Relaxed structures from a DFT study of these cases:
- an O vacancy with added NH near the interface of amorphous HfO2 on amorphous In2O3
- an O vacancy near the interface of amorphous HfO2 on amorphous In2O3

They can include metastable forms and reference structures, such as a clean host or a free molecule. Learned potentials proposed many of the starting structures, and made any amorphous part.

A periodic cell (HHf40In52NO157, charge +3, net moment 1 μB), relaxed in r2SCAN:
251
Lattice="11 0 0 0 11 0 0 0 26.2338" pbc="T T T"
Hf 7.723 8.115 0.197
Hf 5.666 5.431 0.297
O 9.536 7.16 0.256
O 5.809 9.444 0.253
O 10.974 4.553 0.357
O 3.942 6.374 0.44
O 1.02 0.841 0.549
In 1.826 5.639 0.47
In 9.807 0.223 0.651
O 7.699 0.894 0.733
O 2.691 3.661 0.959
O 2.74 9.694 1.073
In 4.207 8.252 1.262
In 5.687 0.332 1.376
In 0.719 2.899 1.389
O 6.55 7.09 1.549
O 3.748 1.275 1.566
O 8.661 9.375 1.611
In 10.763 8.301 1.831
O 9.86 1.995 1.916
In 7.877 2.875 2.027
O 1.565 7.201 1.969
O 5.587 4.571 2.085
In 2.084 0.157 2.43
O 6.069 1.996 2.638
In 4.178 3.063 2.669
O 0.94 4.71 2.87
O 0.203 10.131 3.009
O 8.17 4.704 3.161
O 5.595 10.197 3.236
O 1.301 1.943 3.288
O 4.307 7.459 3.287
In 7.493 9.285 3.279
In 6.268 6.066 3.417
In 10.118 5.357 3.583
In 2.357 6.411 3.69
O 10.052 7.456 3.681
In 10.234 1.498 3.967
O 8.204 2.026 4.091
O 3.475 4.534 4.118
O 7.125 7.658 4.401
O 2.656 10.57 4.486
In 6.3 0.977 4.583
O 4.294 2.035 4.644
In 1.575 3.589 4.613
In 4.231 9.058 4.74
O 10.391 3.477 4.904
O 7.893 10.473 4.922
In 0.767 9.562 4.976
O 2.247 8.029 5.137
In 8.074 3.783 5.258
O 6.27 5.121 5.36
O 1.26 5.593 5.49
In 8.895 7.585 5.529
O 10.716 0.472 5.692
O 9.163 5.562 5.707
In 4.72 3.743 5.821
In 3.186 0.875 6.123
O 5.079 10.727 6.116
O 6.633 2.507 6.195
O 1.831 2.572 6.422
O 10.342 8.877 6.427
O 4.58 7.946 6.558
In 8.995 10.56 6.644
In 10.75 4.801 6.826
In 2.599 6.728 6.849
In 5.951 6.388 7.133
O 7.571 7.925 7.117
O 4.108 5.218 7.249
In 0.347 1.596 7.545
O 4.179 2.361 7.495
O 1.885 10.9 7.624
O 9.858 3.13 7.755
In 5.698 9.428 7.758
In 6.033 1.503 7.912
O 7.399 10.865 8.031
O 1.484 4.997 8.067
O 1.536 7.691 8.343
O 10.127 0.114 8.403
In 2.908 3.625 8.55
O 7.118 5.236 8.601
O 9.779 5.888 8.619
In 0.413 9.386 8.553
In 8.149 7.232 9.038
O 5.924 7.796 9.037
O 4.723 10.975 9.022
O 1.525 2.102 9.415
In 9.081 4.005 9.506
In 0.653 6.188 9.519
In 2.711 0.298 9.623
O 9.562 8.8 9.563
O 6.415 2.437 9.721
In 8.634 10.86 9.922
In 5.983 4.461 10.169
O 3.867 4.306 10.268
O 1.399 9.916 10.443
O 9.287 1.961 10.577
O 0.077 4.459 10.669
O 6.766 10.14 10.838
In 5.574 0.869 10.886
In 0.287 2.414 11.147
O 3.634 7.605 11.15
In 5.707 8.156 11.065
O 7.843 7.393 11.165
O 7.911 4.404 11.296
O 0.43 7.141 11.305
O 3.599 1.195 11.377
O 5.708 5.971 11.664
In 9.675 8.261 11.69
In 3.67 5.614 11.908
In 1.977 8.521 11.944
O 9.179 10.313 11.927
In 8.295 2.676 12.441
O 6.712 1.327 12.545
In 0.061 5.441 12.712
O 0.9 1.26 12.796
In 7.498 5.99 12.793
O 10.27 3.523 12.958
In 3.185 2.268 13.08
O 5.934 8.837 13.079
In 7.328 10.405 13.138
O 2.087 5.967 13.166
O 4.381 4.011 13.27
O 9.413 6.748 13.312
O 0.221 8.784 13.345
In 10.437 10.717 13.512
O 3.14 9.061 13.623
O 9.24 1.445 13.992
O 1.693 3.481 14.022
O 7.285 3.606 14.249
O 8.841 9.414 14.514
O 3.793 1.034 14.6
Hf 0.103 2.404 14.57
O 6.273 6.222 14.566
Hf 4.837 8.334 14.66
H 1.946 8.066 14.913
In 2.389 10.48 14.925
Hf 5.456 4.247 14.96
O 6.957 0.356 15.144
O 0.296 6.008 15.057
Hf 10.333 7.798 15.075
O 0.544 0.328 15.234
Hf 2.118 5.122 15.188
N 3.64 6.643 15.236
Hf 8.022 2.149 15.626
O 9.752 3.497 15.64
O 1.435 8.436 15.657
O 6.519 8.604 15.77
O 3.597 3.788 15.893
O 4.079 9.792 16.009
O 8.915 6.449 16.102
Hf 5.037 0.654 16.227
O 5.988 2.584 16.294
O 3.866 7.243 16.437
Hf 8.123 9.995 16.436
O 0.991 2.368 16.539
O 9.251 0.759 16.567
Hf 7.038 6.853 16.598
O 10.02 9.063 16.74
O 5.754 5.237 16.798
Hf 9.434 4.715 17.166
O 1.76 5.029 17.223
Hf 0.185 0.744 17.435
O 8.142 3.192 17.477
O 6.352 10.747 17.494
O 3.676 1.127 17.608
Hf 2.624 3.149 17.626
Hf 2.317 8.29 17.635
O 7.844 8.327 17.837
O 1.514 10.214 17.805
Hf 6.362 3.901 18.105
O 0.579 7.416 18.08
O 7.7 5.574 18.291
O 4.464 3.386 18.556
O 10.623 4.427 18.698
Hf 9.907 8.594 18.802
O 8.571 10.346 18.761
O 1.543 1.652 18.926
O 10.124 1.542 19.025
O 2.982 6.628 19.139
Hf 6.624 9.669 19.124
O 3.289 9.124 19.192
Hf 1.142 5.778 19.319
O 5.832 7.825 19.301
Hf 3.004 0.173 19.378
O 2.19 3.949 19.58
O 9.088 7.185 19.909
O 5.038 10.745 19.904
Hf 0.255 2.909 20.117
O 6.163 4.429 20.122
Hf 7.177 6.385 20.222
O 10.538 9.884 20.217
Hf 8.986 0.573 20.411
Hf 4.149 3.584 20.531
Hf 4.029 7.64 20.452
O 7.242 1.787 20.562
O 0.532 7.392 20.598
O 3.675 1.659 20.789
O 7.262 10.222 21.024
O 0.292 4.872 21.122
O 1.951 10.723 21.178
O 9.612 2.459 21.331
O 8.467 5.107 21.264
O 5.468 6.639 21.428
Hf 5.697 0.742 21.568
Hf 0.862 9.075 21.693
Hf 7.487 3.47 21.828
Hf 9.934 6.5 21.829
O 1.133 2.443 21.931
O 3.25 4.754 21.881
O 7.801 7.56 21.975
O 2.808 8.047 21.972
O 5.409 2.802 22.148
O 9.362 0.096 22.36
O 10.027 8.494 22.604
O 4.277 10.897 22.707
Hf 2.496 1.035 22.785
Hf 8.083 9.53 22.87
Hf 1.359 4.41 22.965
O 6.461 4.793 23.135
O 0.715 6.433 23.119
Hf 10.246 1.755 23.293
Hf 6.454 6.816 23.348
O 6.812 0.326 23.479
O 8.243 2.804 23.534
Hf 4.454 4.396 23.583
O 6.165 8.846 23.587
O 3.004 2.825 23.735
O 0.833 0.585 23.81
O 1.174 9.024 23.778
O 9.288 6.25 23.875
O 4.544 6.444 23.882
O 10.802 3.634 23.952
Hf 2.62 7.298 23.957
O 2.525 5.202 24.455
Hf 5.027 10.283 24.524
Hf 10.481 7.859 24.666
O 3.148 0.438 24.83
O 8.589 8.985 24.767
O 3.519 8.898 24.909
O 9.358 1.114 25.024
Hf 7.426 1.765 25.097
In 9.404 4.69 25.265
O 6.916 6.548 25.337
O 5.002 3.85 25.455
Hf 1.757 10.121 25.508
O 5.485 1.101 25.557
O 1.275 7.322 25.55
In 3.544 2.245 25.84
O 7.792 3.634 26.187
O 10.875 9.49 26.194

A periodic cell (HHf40In52NO157, charge +3, net moment 1 μB), relaxed in r2SCAN:
251
Lattice="11 0 0 0 11 0 0 0 26.2338" pbc="T T T"
Hf 7.736 8.123 0.201
O 5.841 9.472 0.235
Hf 5.567 5.489 0.282
O 9.542 7.164 0.271
O 10.97 4.556 0.359
O 1.047 0.834 0.546
In 1.792 5.666 0.545
O 3.871 6.444 0.483
In 9.834 0.22 0.65
O 7.721 0.873 0.739
O 2.695 3.671 0.963
O 2.773 9.681 1.096
In 4.294 8.291 1.35
In 5.704 0.352 1.364
In 0.73 2.898 1.378
O 3.759 1.276 1.559
O 6.463 7.186 1.571
O 8.662 9.364 1.628
O 9.878 1.995 1.896
In 10.735 8.328 1.855
In 7.895 2.868 2.006
O 1.512 7.229 2.028
O 5.562 4.615 2.059
In 2.098 0.16 2.43
O 6.07 2.026 2.622
In 4.173 3.081 2.647
O 0.935 4.733 2.856
O 0.177 10.185 3.017
O 8.161 4.704 3.126
O 5.578 10.189 3.205
O 1.318 1.954 3.282
In 7.472 9.266 3.284
In 6.299 6.049 3.414
O 4.283 7.471 3.357
In 10.102 5.382 3.554
In 2.35 6.44 3.728
O 10.022 7.489 3.702
In 10.247 1.484 3.941
O 8.211 2.008 4.063
O 3.468 4.535 4.102
O 7.11 7.647 4.419
O 2.632 10.579 4.489
In 6.288 0.977 4.564
O 4.29 2.028 4.616
In 1.564 3.608 4.598
In 4.204 9.07 4.787
O 10.392 3.473 4.865
O 7.853 10.467 4.927
In 0.732 9.58 4.98
O 2.208 8.06 5.187
In 8.104 3.747 5.259
O 6.292 5.109 5.369
O 1.264 5.603 5.498
O 9.158 5.559 5.626
In 8.874 7.581 5.565
O 10.684 0.487 5.699
In 4.733 3.742 5.777
In 3.167 0.894 6.108
O 5.053 10.716 6.116
O 6.643 2.48 6.181
O 1.809 2.619 6.435
O 10.309 8.9 6.444
O 4.54 7.959 6.614
In 8.949 10.577 6.647
In 10.726 4.844 6.805
In 2.553 6.763 6.897
In 5.92 6.389 7.13
O 7.516 7.944 7.123
O 4.066 5.233 7.164
O 4.182 2.356 7.441
In 0.283 1.634 7.53
O 1.855 10.952 7.617
O 9.759 3.158 7.659
In 5.656 9.435 7.799
In 6.021 1.502 7.911
O 1.418 5.057 8.114
O 7.375 10.847 8.07
O 10.079 0.129 8.402
In 2.861 3.648 8.406
O 9.722 6.022 8.409
O 1.512 7.731 8.414
In 0.398 9.438 8.53
O 7.131 5.229 8.613
O 4.694 0.012 9.03
In 8.123 7.283 9.044
O 5.903 7.787 9.073
O 1.464 2.196 9.349
In 8.912 4.015 9.398
In 0.476 6.247 9.516
In 2.681 0.425 9.598
O 9.61 8.78 9.636
O 6.479 2.414 9.712
O 3.976 4.322 10.004
In 8.62 10.919 9.968
In 5.996 4.455 10.189
O 1.352 10.047 10.415
O 9.319 1.979 10.593
O 10.564 4.629 10.562
In 5.541 0.9 10.911
O 6.694 10.127 10.885
In 0.332 2.73 11.102
O 3.539 7.638 11.094
In 5.666 8.127 11.11
O 7.828 7.387 11.185
O 3.564 1.244 11.379
O 7.798 4.382 11.358
O 0.595 7.069 11.424
In 3.426 5.619 11.524
O 5.585 5.97 11.676
In 9.686 8.236 11.729
O 1.881 4.195 11.867
In 1.956 8.699 11.863
O 9.095 10.306 11.965
In 8.317 2.669 12.433
O 6.716 1.334 12.554
In 0.116 5.388 12.723
O 0.894 1.43 12.796
In 7.452 5.982 12.782
In 2.869 2.415 12.971
O 10.252 3.554 13.01
O 5.857 8.786 13.149
In 7.253 10.376 13.139
O 0.174 8.924 13.233
O 4.436 3.931 13.288
O 9.399 6.746 13.344
In 10.433 10.864 13.429
O 3.099 8.987 13.613
N 3.891 5.15 13.697
O 9.215 1.489 14.029
O 7.258 3.634 14.309
O 1.668 3.678 14.401
O 3.748 1.135 14.553
O 0.756 6.311 14.587
O 6.275 6.257 14.619
O 8.814 9.341 14.565
Hf 0.113 2.508 14.658
Hf 4.772 8.215 14.745
In 2.385 10.566 14.785
H 1.815 8.213 14.852
Hf 10.329 7.887 15.016
O 6.936 0.328 15.145
Hf 5.476 4.288 15.085
O 0.534 0.409 15.192
Hf 2.341 5.321 15.491
O 1.296 8.674 15.54
Hf 8.006 2.157 15.643
O 9.724 3.536 15.707
O 3.409 7.075 15.947
O 6.385 8.552 15.866
O 3.669 3.812 16.047
O 3.976 9.729 16.016
O 9.114 6.424 16.147
Hf 5.019 0.652 16.188
O 5.983 2.552 16.339
Hf 8.127 10.003 16.46
O 9.217 0.752 16.577
Hf 7.166 6.83 16.584
O 0.937 2.34 16.666
O 10.067 9.121 16.776
O 5.805 5.281 16.87
Hf 9.427 4.667 17.311
O 1.709 4.983 17.309
Hf 0.151 0.688 17.449
Hf 2.406 8.416 17.369
O 8.125 3.139 17.548
O 6.319 10.725 17.493
O 3.689 1.101 17.605
Hf 2.635 3.019 17.687
O 1.588 10.252 17.744
O 7.888 8.309 17.794
O 0.782 7.434 18.052
Hf 6.367 3.884 18.169
O 7.752 5.559 18.31
O 4.491 3.336 18.591
O 10.656 4.418 18.785
Hf 10.017 8.56 18.809
O 8.589 10.311 18.766
O 1.549 1.542 18.987
O 10.121 1.539 19.027
O 3.287 8.979 19.095
Hf 6.642 9.633 19.117
O 5.89 7.781 19.317
Hf 3.002 0.071 19.384
Hf 1.255 5.775 19.355
O 3.187 6.28 19.43
O 2.187 3.836 19.596
O 9.107 7.192 19.906
O 5.018 10.629 19.93
Hf 0.282 2.874 20.137
O 6.181 4.433 20.152
O 10.611 9.88 20.187
Hf 7.203 6.385 20.263
Hf 8.986 0.56 20.405
O 7.244 1.768 20.547
Hf 4.08 7.61 20.484
Hf 4.149 3.57 20.552
O 0.544 7.385 20.564
O 3.717 1.616 20.773
O 7.273 10.2 21.016
O 0.357 4.862 21.153
O 2.014 10.658 21.187
O 9.623 2.439 21.336
O 8.504 5.082 21.271
O 5.516 6.644 21.496
Hf 5.695 0.712 21.556
Hf 0.904 9.035 21.713
Hf 7.51 3.444 21.832
Hf 9.964 6.477 21.832
O 3.258 4.699 21.935
O 1.147 2.405 21.958
O 7.84 7.539 21.987
O 2.823 7.997 22.001
O 5.424 2.78 22.154
O 9.383 0.069 22.339
O 10.056 8.477 22.602
O 4.296 10.876 22.715
Hf 2.521 1.009 22.804
Hf 8.098 9.516 22.867
Hf 1.377 4.391 22.996
O 0.709 6.421 23.149
O 6.498 4.758 23.154
Hf 10.27 1.722 23.289
Hf 6.525 6.779 23.394
O 6.829 0.291 23.463
O 8.266 2.762 23.525
Hf 4.484 4.366 23.601
O 6.194 8.808 23.606
O 0.855 0.54 23.804
O 3.023 2.792 23.766
O 1.199 8.992 23.794
O 9.268 6.238 23.876
O 10.812 3.599 23.966
O 4.611 6.399 23.978
Hf 2.656 7.271 23.998
O 2.543 5.19 24.47
Hf 5.054 10.262 24.53
Hf 10.498 7.84 24.673
O 3.167 0.409 24.842
O 8.604 8.967 24.767
O 3.547 8.883 24.91
O 9.378 1.058 25.007
Hf 7.455 1.733 25.095
In 9.409 4.665 25.254
O 6.95 6.513 25.397
O 5.505 1.105 25.54
O 4.997 3.853 25.489
Hf 1.789 10.085 25.527
O 1.288 7.317 25.57
In 3.545 2.231 25.846
O 7.849 3.563 26.162
O 10.892 9.483 26.203

A periodic cell (HHf40In52NO157, charge +3, net moment 1 μB), relaxed in r2SCAN:
251
Lattice="11 0 0 0 11 0 0 0 26.2338" pbc="T T T"
Hf 7.722 8.132 0.204
O 5.826 9.47 0.24
Hf 5.588 5.475 0.295
O 9.528 7.161 0.262
O 10.965 4.569 0.378
In 1.799 5.671 0.531
O 3.887 6.431 0.486
In 9.818 0.229 0.645
O 1.04 0.835 0.55
O 7.709 0.886 0.738
O 2.695 3.674 0.965
O 2.767 9.681 1.096
In 4.281 8.283 1.344
In 5.7 0.347 1.372
In 0.732 2.903 1.382
O 3.757 1.275 1.566
O 6.483 7.172 1.58
O 8.658 9.369 1.625
O 9.878 1.998 1.895
In 10.738 8.325 1.852
In 7.894 2.868 2.015
O 1.521 7.228 2.024
O 5.574 4.599 2.069
In 2.1 0.157 2.435
O 6.075 2.016 2.631
In 4.178 3.071 2.656
O 0.955 4.73 2.861
O 0.187 10.171 3.019
O 8.171 4.699 3.129
O 5.587 10.181 3.213
O 1.322 1.948 3.28
O 4.291 7.462 3.347
In 7.476 9.249 3.283
In 6.313 6.034 3.419
In 10.114 5.367 3.546
In 2.362 6.428 3.72
O 10.015 7.474 3.684
In 10.255 1.474 3.938
O 8.222 2.002 4.066
O 3.485 4.523 4.109
O 7.105 7.639 4.43
O 2.651 10.565 4.486
In 6.306 0.962 4.563
O 4.301 2.009 4.618
In 1.58 3.596 4.6
In 4.224 9.056 4.786
O 10.406 3.469 4.851
O 7.881 10.454 4.915
In 0.754 9.567 4.977
O 2.228 8.047 5.188
In 8.125 3.732 5.275
O 6.31 5.084 5.363
O 1.288 5.597 5.492
O 9.175 5.552 5.63
In 8.884 7.571 5.551
O 10.708 0.468 5.687
In 4.753 3.715 5.782
In 3.184 0.872 6.108
O 5.079 10.7 6.126
O 6.659 2.458 6.183
O 1.829 2.595 6.428
O 10.331 8.872 6.437
O 4.564 7.931 6.602
In 8.976 10.557 6.637
In 10.758 4.846 6.795
In 2.588 6.74 6.892
In 5.944 6.358 7.122
O 7.527 7.923 7.122
O 4.097 5.204 7.17
O 4.198 2.323 7.444
In 0.312 1.608 7.525
O 9.792 3.136 7.615
O 1.873 10.924 7.615
In 5.678 9.383 7.811
In 6.024 1.424 7.88
O 1.459 5.031 8.093
O 7.398 10.793 8.053
O 10.107 0.108 8.384
In 2.889 3.619 8.418
O 9.793 6.008 8.421
O 1.581 7.709 8.435
O 7.194 5.192 8.546
In 0.426 9.401 8.516
In 8.172 7.257 9.01
O 4.699 10.947 9.017
O 5.892 7.725 9.083
O 1.49 2.17 9.354
In 9.008 3.986 9.359
In 0.567 6.204 9.535
In 2.696 0.39 9.601
O 9.636 8.78 9.605
O 6.518 2.301 9.683
In 8.638 10.885 9.948
O 4.033 4.248 10.003
In 6.053 4.348 10.07
O 1.401 9.973 10.408
O 10.64 4.589 10.543
O 9.4 1.911 10.59
In 5.547 0.817 10.897
O 6.723 10.052 10.851
In 0.38 2.71 11.117
O 7.905 7.37 11.128
In 5.7 8.041 11.132
O 7.877 4.25 11.222
O 3.576 1.19 11.374
O 0.586 7.064 11.423
O 3.6 7.423 11.471
O 5.76 5.874 11.601
In 3.686 5.357 11.733
In 9.738 8.244 11.699
O 1.925 4.22 11.885
In 1.982 8.636 11.872
O 9.119 10.298 11.956
In 8.342 2.575 12.394
O 6.743 1.253 12.518
In 7.666 5.844 12.57
O 0.96 1.466 12.846
In 0.223 5.378 12.764
In 2.966 2.443 12.969
O 10.239 3.576 12.987
O 5.814 8.813 13.131
In 7.273 10.324 13.133
O 4.445 3.88 13.174
O 0.157 8.93 13.234
O 9.438 6.715 13.318
In 10.455 10.882 13.414
O 3.034 9.214 13.588
O 9.241 1.485 14.032
O 7.281 3.501 14.228
O 1.585 3.859 14.403
O 6.433 6.026 14.412
N 5.062 6.272 14.413
O 3.757 1.201 14.611
Hf 0.114 2.577 14.64
O 0.774 6.412 14.601
O 8.774 9.339 14.559
Hf 4.61 8.399 14.694
In 2.319 10.703 14.826
Hf 5.414 4.12 14.895
H 1.727 8.294 14.894
Hf 10.296 7.914 15.011
O 6.91 0.322 15.153
O 0.466 0.473 15.222
Hf 7.989 2.15 15.628
Hf 2.307 5.408 15.592
O 1.217 8.792 15.556
O 9.701 3.543 15.719
O 6.312 8.47 15.784
O 3.617 3.894 15.998
O 3.265 7.21 15.998
O 9.064 6.427 16.129
O 3.859 9.822 16.098
Hf 4.993 0.666 16.229
O 5.944 2.547 16.321
Hf 8.094 10.015 16.46
O 9.176 0.745 16.6
O 0.94 2.398 16.649
Hf 7.14 6.861 16.608
O 5.836 5.266 16.702
O 9.996 9.092 16.78
Hf 9.379 4.681 17.31
O 1.65 5.028 17.346
Hf 2.335 8.509 17.385
Hf 0.11 0.771 17.454
O 8.073 3.162 17.535
O 6.282 10.688 17.489
O 3.665 1.163 17.643
Hf 2.605 3.057 17.703
O 7.821 8.324 17.803
O 1.501 10.328 17.791
Hf 6.309 3.945 18.091
O 0.736 7.473 18.072
O 7.692 5.593 18.307
O 4.443 3.426 18.568
O 10.607 4.457 18.794
Hf 9.987 8.591 18.828
O 8.557 10.322 18.779
O 1.511 1.609 18.991
O 10.076 1.586 19.035
O 3.228 9.03 19.12
Hf 6.611 9.643 19.139
O 5.844 7.8 19.319
Hf 2.962 0.122 19.406
Hf 1.21 5.821 19.379
O 3.145 6.31 19.458
O 2.151 3.881 19.604
O 9.065 7.221 19.904
O 4.988 10.657 19.935
Hf 0.244 2.92 20.15
O 6.151 4.456 20.123
O 10.57 9.916 20.212
Hf 7.161 6.397 20.269
Hf 8.961 0.58 20.416
Hf 4.131 3.621 20.546
Hf 4.041 7.65 20.487
O 7.221 1.782 20.566
O 0.498 7.426 20.581
O 3.698 1.661 20.761
O 7.243 10.221 21.031
O 0.319 4.898 21.165
O 1.974 10.709 21.199
O 9.594 2.467 21.348
O 8.474 5.106 21.268
O 5.478 6.671 21.493
Hf 5.666 0.742 21.558
Hf 0.87 9.077 21.727
Hf 7.482 3.467 21.83
Hf 9.923 6.509 21.843
O 3.227 4.72 21.942
O 1.119 2.445 21.967
O 7.812 7.557 21.994
O 2.787 8.039 22.003
O 5.395 2.813 22.151
O 9.352 0.099 22.353
O 10.025 8.507 22.613
O 4.267 10.909 22.72
Hf 2.49 1.044 22.818
Hf 8.071 9.543 22.879
Hf 1.347 4.42 23.007
O 6.469 4.789 23.145
O 0.686 6.452 23.156
Hf 10.241 1.756 23.297
Hf 6.485 6.806 23.393
O 6.801 0.317 23.474
O 8.231 2.785 23.526
Hf 4.458 4.389 23.603
O 6.167 8.836 23.605
O 0.827 0.573 23.81
O 3 2.818 23.779
O 1.172 9.023 23.801
O 9.253 6.259 23.88
O 10.782 3.631 23.98
O 4.572 6.426 23.959
Hf 2.63 7.298 23.993
O 2.517 5.213 24.483
Hf 5.03 10.287 24.53
Hf 10.481 7.862 24.676
O 3.144 0.428 24.848
O 8.584 8.989 24.776
O 3.528 8.902 24.908
O 9.355 1.091 25.015
Hf 7.431 1.761 25.1
In 9.396 4.709 25.285
O 6.927 6.532 25.389
O 4.994 3.862 25.481
Hf 1.774 10.099 25.539
O 5.487 1.115 25.554
O 1.276 7.342 25.577
In 3.54 2.242 25.854
O 7.824 3.598 26.175
O 10.874 9.492 26.208

A periodic cell (HHf40In52NO157, charge +2), relaxed in r2SCAN:
251
Lattice="11 0 0 0 11 0 0 0 26.2338" pbc="T T T"
Hf 7.732 8.121 0.196
O 5.832 9.474 0.242
Hf 5.562 5.489 0.276
O 9.537 7.165 0.27
O 10.955 4.56 0.365
O 1.039 0.84 0.548
In 1.786 5.664 0.54
O 3.865 6.442 0.485
In 9.828 0.221 0.652
O 7.714 0.874 0.742
O 2.687 3.671 0.965
O 2.765 9.687 1.095
In 4.281 8.292 1.341
In 5.697 0.356 1.367
In 0.721 2.902 1.378
O 3.753 1.282 1.565
O 6.458 7.184 1.565
O 8.657 9.367 1.626
O 9.869 1.997 1.901
In 10.736 8.329 1.85
In 7.887 2.876 2.008
O 1.516 7.232 2.024
O 5.559 4.619 2.057
In 2.09 0.166 2.428
O 6.065 2.03 2.624
In 4.169 3.088 2.651
O 0.936 4.739 2.853
O 0.179 10.181 3.015
O 8.156 4.712 3.123
O 5.575 10.202 3.216
O 1.311 1.961 3.28
In 7.47 9.282 3.284
In 6.297 6.056 3.411
O 4.281 7.484 3.353
In 10.099 5.38 3.55
In 2.348 6.451 3.729
O 10.023 7.486 3.692
In 10.239 1.5 3.948
O 8.203 2.026 4.072
O 3.467 4.549 4.104
O 7.115 7.655 4.41
O 2.634 10.596 4.492
In 6.285 0.992 4.573
O 4.289 2.047 4.624
In 1.562 3.617 4.599
In 4.205 9.086 4.786
O 10.389 3.488 4.856
O 7.856 10.482 4.925
In 0.738 9.598 4.984
O 2.212 8.073 5.187
In 8.101 3.761 5.274
O 6.289 5.123 5.367
O 1.265 5.617 5.495
O 9.159 5.569 5.626
In 8.882 7.591 5.554
O 10.683 0.497 5.696
In 4.725 3.761 5.791
In 3.163 0.912 6.12
O 5.052 10.739 6.123
O 6.636 2.496 6.19
O 1.804 2.618 6.421
O 10.314 8.91 6.436
O 4.549 7.979 6.607
In 8.95 10.582 6.651
In 10.731 4.868 6.812
In 2.562 6.774 6.9
In 5.934 6.411 7.136
O 7.537 7.961 7.115
O 4.081 5.255 7.181
In 0.287 1.653 7.536
O 4.173 2.385 7.457
O 9.757 3.175 7.646
O 1.855 10.969 7.629
In 5.652 9.453 7.811
In 6.012 1.515 7.919
O 1.439 5.063 8.101
O 7.37 10.861 8.068
O 10.079 0.148 8.394
O 9.757 6.046 8.411
O 1.518 7.744 8.409
In 2.887 3.678 8.474
In 0.404 9.452 8.535
O 7.152 5.236 8.593
O 4.681 0.028 9.031
In 8.149 7.297 9.034
O 5.918 7.792 9.057
O 1.464 2.22 9.357
In 8.926 4.017 9.403
In 0.521 6.238 9.529
In 2.674 0.451 9.622
O 9.613 8.819 9.624
O 6.468 2.42 9.717
In 8.616 10.926 9.972
O 3.98 4.369 10.065
In 6.004 4.474 10.172
O 1.356 10.055 10.419
O 10.581 4.627 10.547
O 9.329 1.973 10.594
In 5.527 0.903 10.921
O 6.678 10.121 10.872
In 0.343 2.746 11.13
O 3.557 7.625 11.1
In 5.673 8.125 11.104
O 7.867 7.4 11.161
O 7.82 4.373 11.329
O 3.557 1.296 11.389
O 0.586 7.088 11.417
O 5.66 5.994 11.642
In 3.525 5.619 11.705
In 9.708 8.25 11.722
O 1.876 4.248 11.883
In 1.971 8.686 11.851
O 9.08 10.306 11.971
In 8.306 2.664 12.432
O 6.724 1.307 12.543
In 0.142 5.396 12.737
O 0.907 1.447 12.805
In 7.506 5.982 12.752
In 2.893 2.497 13.013
O 10.238 3.565 13.005
In 7.24 10.352 13.149
O 5.85 8.761 13.155
O 0.175 8.948 13.226
O 4.382 4.037 13.288
O 9.432 6.758 13.334
In 10.445 10.886 13.4
O 3.083 9.001 13.606
N 3.868 5.408 13.892
O 9.206 1.484 14.026
O 7.229 3.577 14.265
O 1.614 3.689 14.414
O 3.74 1.147 14.55
O 6.491 6.206 14.624
O 0.742 6.338 14.598
O 8.778 9.31 14.581
Hf 0.08 2.509 14.669
Hf 4.714 8.182 14.729
In 2.37 10.586 14.766
H 1.787 8.226 14.859
Hf 5.455 4.337 15.012
Hf 10.322 7.891 15.022
O 6.918 0.326 15.142
O 0.517 0.415 15.192
Hf 2.341 5.325 15.449
O 1.272 8.701 15.54
Hf 7.97 2.17 15.636
O 9.689 3.55 15.704
O 6.307 8.52 15.882
O 3.651 3.788 16.045
O 3.364 7.114 15.997
O 3.949 9.74 15.991
Hf 4.997 0.664 16.18
O 9.161 6.446 16.185
O 5.96 2.563 16.331
Hf 7.163 6.828 16.549
Hf 8.112 10.018 16.456
O 9.191 0.764 16.578
O 0.901 2.342 16.676
O 5.753 5.324 16.84
O 10.073 9.179 16.789
Hf 9.413 4.672 17.317
Hf 0.125 0.679 17.446
O 1.733 4.981 17.351
Hf 2.389 8.429 17.36
O 8.089 3.158 17.541
O 6.303 10.725 17.487
O 3.678 1.093 17.61
Hf 2.613 3.045 17.666
O 7.888 8.325 17.776
O 1.583 10.27 17.753
Hf 6.316 3.912 18.117
O 0.771 7.441 18.059
O 7.723 5.569 18.29
O 4.465 3.332 18.592
O 10.639 4.41 18.796
Hf 9.998 8.56 18.791
O 8.568 10.32 18.778
O 1.528 1.539 18.994
O 10.101 1.535 19.032
O 3.272 8.968 19.101
Hf 6.629 9.636 19.107
Hf 1.261 5.76 19.34
O 5.887 7.785 19.329
Hf 2.983 0.075 19.367
O 3.197 6.245 19.482
O 2.172 3.821 19.621
O 9.102 7.177 19.895
O 5.004 10.634 19.923
Hf 0.272 2.867 20.134
O 6.171 4.428 20.132
Hf 7.193 6.376 20.244
O 10.596 9.868 20.184
Hf 8.973 0.557 20.409
Hf 4.131 3.576 20.545
Hf 4.076 7.61 20.489
O 7.236 1.758 20.565
O 0.544 7.372 20.574
O 3.706 1.617 20.781
O 7.251 10.195 21.022
O 0.343 4.856 21.164
O 2.001 10.656 21.192
O 9.612 2.436 21.343
O 8.489 5.08 21.273
Hf 5.674 0.712 21.545
O 5.512 6.63 21.499
Hf 0.894 9.028 21.703
Hf 7.497 3.44 21.827
Hf 9.959 6.472 21.818
O 1.129 2.397 21.97
O 3.245 4.692 21.951
O 7.832 7.541 21.98
O 2.822 7.995 22.011
O 5.413 2.783 22.153
O 9.375 0.063 22.345
O 10.049 8.472 22.599
O 4.289 10.869 22.719
Hf 2.511 1.003 22.8
Hf 8.087 9.51 22.862
Hf 1.366 4.389 22.997
O 6.493 4.748 23.165
O 0.697 6.417 23.161
Hf 10.264 1.72 23.286
Hf 6.524 6.77 23.383
O 6.82 0.285 23.476
O 8.257 2.758 23.524
Hf 4.478 4.359 23.6
O 6.188 8.798 23.616
O 0.849 0.536 23.815
O 3.015 2.785 23.774
O 1.192 8.988 23.791
O 9.255 6.235 23.872
O 10.804 3.593 23.977
O 4.608 6.391 23.984
Hf 2.652 7.267 23.998
O 2.531 5.187 24.48
Hf 5.05 10.262 24.53
Hf 10.492 7.834 24.664
O 3.163 0.404 24.845
O 8.601 8.964 24.765
O 3.541 8.878 24.915
O 9.372 1.059 25.011
Hf 7.448 1.728 25.091
In 9.398 4.662 25.249
O 6.947 6.511 25.395
O 5.497 1.105 25.545
O 4.987 3.85 25.494
Hf 1.78 10.082 25.518
O 1.282 7.322 25.573
In 3.535 2.229 25.847
O 7.839 3.563 26.162
O 10.886 9.486 26.203
